Relaxed structures from a DFT study of RhH(PF3)3 adsorbed on Al/Rh-terminated RhAl(110)

They can include metastable forms and reference structures, such as a clean host or a free molecule. Learned potentials proposed many of the starting structures, and made any amorphous part.

A slab (Al56F9HP3Rh57), relaxed in rev-vdW-DF2 with the first 56 atoms held:
126
Lattice="14.6469 0 0 -4.8823 12.0831 0 0 0 25" pbc="T T F"
Al 3.662 0 6
Al 10.985 0 6
Rh 1.221 0.863 6
Rh 8.544 0.863 6
Al 6.103 1.726 6
Al 13.426 1.726 6
Rh 3.662 2.589 6
Rh 10.985 2.589 6
Al 1.221 3.452 6
Al 8.544 3.452 6
Rh -1.221 4.315 6
Rh 6.103 4.315 6
Al 3.662 5.178 6
Al 10.985 5.178 6
Rh 1.221 6.042 6
Rh 8.544 6.042 6
Al -1.221 6.905 6
Al 6.103 6.905 6
Rh 3.662 7.768 6
Rh 10.985 7.768 6
Al 1.221 8.631 6
Al 8.544 8.631 6
Rh -1.221 9.494 6
Rh 6.103 9.494 6
Al -3.662 10.357 6
Al 3.662 10.357 6
Rh 1.221 11.22 6
Rh 8.544 11.22 6
Al 0 0 8.114
Al 7.323 0 8.114
Rh 4.882 0.863 8.114
Rh 12.206 0.863 8.114
Al 2.441 1.726 8.114
Al 9.765 1.726 8.114
Rh 0 2.589 8.114
Rh 7.323 2.589 8.114
Al 4.882 3.452 8.114
Al 12.206 3.452 8.114
Rh 2.441 4.315 8.114
Rh 9.765 4.315 8.114
Al 0 5.178 8.114
Al 7.323 5.178 8.114
Rh -2.441 6.042 8.114
Rh 4.882 6.042 8.114
Al 2.441 6.905 8.114
Al 9.765 6.905 8.114
Rh 0 7.768 8.114
Rh 7.323 7.768 8.114
Al -2.441 8.631 8.114
Al 4.882 8.631 8.114
Rh 2.441 9.494 8.114
Rh 9.765 9.494 8.114
Al 0 10.357 8.114
Al 7.323 10.357 8.114
Rh -2.441 11.22 8.114
Rh 4.882 11.22 8.114
Al 3.664 0.002 10.233
Al 10.98 0.003 10.229
Rh 1.222 0.872 10.181
Rh 8.553 0.87 10.204
Al 6.096 1.714 10.231
Al 13.428 1.727 10.246
Rh 3.662 2.59 10.178
Al 8.523 3.445 10.241
Al 1.222 3.454 10.232
Rh -1.22 4.319 10.173
Rh 6.099 4.315 10.187
Al 3.649 5.174 10.233
Al 10.997 5.192 10.233
Rh 1.218 6.04 10.179
Rh 8.562 6.017 10.214
Al -1.209 6.912 10.231
Al 6.089 6.893 10.236
Rh 3.659 7.762 10.181
Rh 10.988 7.772 10.184
Al 1.22 8.628 10.234
Al 8.559 8.637 10.233
Rh -1.219 9.497 10.178
Rh 6.122 9.462 10.183
Al 3.653 10.344 10.228
Al -3.651 10.373 10.234
Rh 1.222 11.216 10.178
Rh 8.546 11.225 10.178
Rh 10.947 2.62 10.266
Rh 12.253 0.777 12.23
Rh 4.873 0.853 12.24
Rh 0.011 2.613 12.245
Rh 7.297 2.565 12.234
Rh 2.428 4.311 12.242
Rh 4.841 6.035 12.234
Rh -2.416 6.056 12.229
Rh 0.005 7.776 12.241
Rh 2.425 9.476 12.244
Rh 9.791 9.53 12.23
Rh -2.427 11.24 12.242
Rh 4.879 11.16 12.191
Al 12.261 3.471 12.34
Rh 7.3 7.795 12.287
Al 0.028 0.027 12.427
Al 2.446 1.731 12.443
Al 4.842 3.429 12.407
Rh 9.746 4.347 12.415
Al 0.02 5.197 12.436
Al 7.241 5.163 12.359
Al 2.42 6.901 12.439
Al 9.805 6.982 12.357
Al 4.862 8.621 12.418
Al -2.406 8.665 12.405
Al 7.331 10.322 12.382
Al 0.002 10.357 12.442
Al 2.418 12.049 12.407
Al 9.709 1.728 12.507
F 10.53 1.344 14
H 7.444 7.629 13.985
Rh 8.486 6.146 14.429
P 9.724 4.29 14.613
F 9.048 3.142 15.479
F 11.063 4.381 15.472
F 5.412 6.322 15.649
F 9.499 9.073 15.62
F 6.156 4.051 15.669
P 6.766 5.51 15.715
P 9.715 7.51 15.707
F 11.297 7.496 15.677
F 6.986 5.584 17.276
F 9.545 7.358 17.269

A slab (Al56F9HP3Rh57), relaxed in rev-vdW-DF2 with the first 56 atoms held:
126
Lattice="14.6469 0 0 -4.8823 12.0831 0 0 0 25" pbc="T T F"
Al 3.662 0 6
Al 10.985 0 6
Rh 1.221 0.863 6
Rh 8.544 0.863 6
Al 6.103 1.726 6
Al 13.426 1.726 6
Rh 3.662 2.589 6
Rh 10.985 2.589 6
Al 1.221 3.452 6
Al 8.544 3.452 6
Rh -1.221 4.315 6
Rh 6.103 4.315 6
Al 3.662 5.178 6
Al 10.985 5.178 6
Rh 1.221 6.042 6
Rh 8.544 6.042 6
Al -1.221 6.905 6
Al 6.103 6.905 6
Rh 3.662 7.768 6
Rh 10.985 7.768 6
Al 1.221 8.631 6
Al 8.544 8.631 6
Rh -1.221 9.494 6
Rh 6.103 9.494 6
Al -3.662 10.357 6
Al 3.662 10.357 6
Rh 1.221 11.22 6
Rh 8.544 11.22 6
Al 0 0 8.114
Al 7.323 0 8.114
Rh 4.882 0.863 8.114
Rh 12.206 0.863 8.114
Al 2.441 1.726 8.114
Al 9.765 1.726 8.114
Rh 0 2.589 8.114
Rh 7.323 2.589 8.114
Al 4.882 3.452 8.114
Al 12.206 3.452 8.114
Rh 2.441 4.315 8.114
Rh 9.765 4.315 8.114
Al 0 5.178 8.114
Al 7.323 5.178 8.114
Rh -2.441 6.042 8.114
Rh 4.882 6.042 8.114
Al 2.441 6.905 8.114
Al 9.765 6.905 8.114
Rh 0 7.768 8.114
Rh 7.323 7.768 8.114
Al -2.441 8.631 8.114
Al 4.882 8.631 8.114
Rh 2.441 9.494 8.114
Rh 9.765 9.494 8.114
Al 0 10.357 8.114
Al 7.323 10.357 8.114
Rh -2.441 11.22 8.114
Rh 4.882 11.22 8.114
Al 3.661 0 10.234
Al 10.984 0.005 10.234
Rh 1.219 0.865 10.18
Rh 8.541 0.867 10.18
Al 6.097 1.718 10.237
Al 13.422 1.727 10.237
Rh 3.659 2.59 10.18
Rh 10.968 2.614 10.194
Al 8.532 3.445 10.239
Al 1.217 3.452 10.236
Rh -1.222 4.317 10.183
Rh 6.104 4.315 10.187
Al 3.652 5.176 10.234
Al 10.996 5.188 10.239
Rh 1.222 6.042 10.183
Rh 8.537 6.052 10.195
Al -1.211 6.907 10.237
Rh 3.666 7.767 10.181
Rh 10.985 7.766 10.187
Al 1.224 8.631 10.235
Rh -1.219 9.494 10.18
Rh 6.125 9.464 10.212
Al -3.655 10.366 10.235
Al 3.663 10.359 10.235
Rh 1.219 11.218 10.18
Rh 8.544 11.215 10.18
Al 6.101 6.899 10.252
Al 8.551 8.632 10.253
Rh 4.872 0.851 12.243
Rh 12.208 0.86 12.235
Rh -0.006 2.592 12.242
Rh 7.311 2.558 12.237
Rh 2.427 4.306 12.245
Rh -2.41 6.044 12.237
Rh 4.85 6.033 12.231
Rh 0.014 7.777 12.244
Rh 2.444 9.492 12.239
Rh 9.783 9.524 12.231
Rh -2.43 11.233 12.243
Rh 4.881 11.225 12.232
Rh 9.783 4.29 12.288
Al 0.004 0.018 12.426
Al 2.433 1.726 12.432
Al 9.777 1.717 12.426
Al 4.856 3.429 12.393
Al 12.208 3.438 12.428
Al 7.287 5.139 12.352
Al 0.01 5.176 12.425
Al 2.432 6.906 12.425
Al 9.813 6.927 12.351
Rh 7.318 7.774 12.375
Al 4.861 8.648 12.404
Al -2.413 8.652 12.392
Al 0.006 10.359 12.432
Al 7.316 10.384 12.408
Al 2.437 12.065 12.425
H 9.558 4.599 13.971
Rh 8.526 6.068 14.387
P 7.221 7.921 14.844
F 5.614 8.002 14.982
F 7.648 9.479 14.956
F 7.476 3.115 15.499
F 11.663 6.059 15.488
P 7.331 4.679 15.694
F 5.75 4.753 15.749
P 10.238 6.716 15.695
F 10.697 8.23 15.764
F 7.339 7.799 16.465
F 7.592 4.722 17.247
F 10.118 6.467 17.247
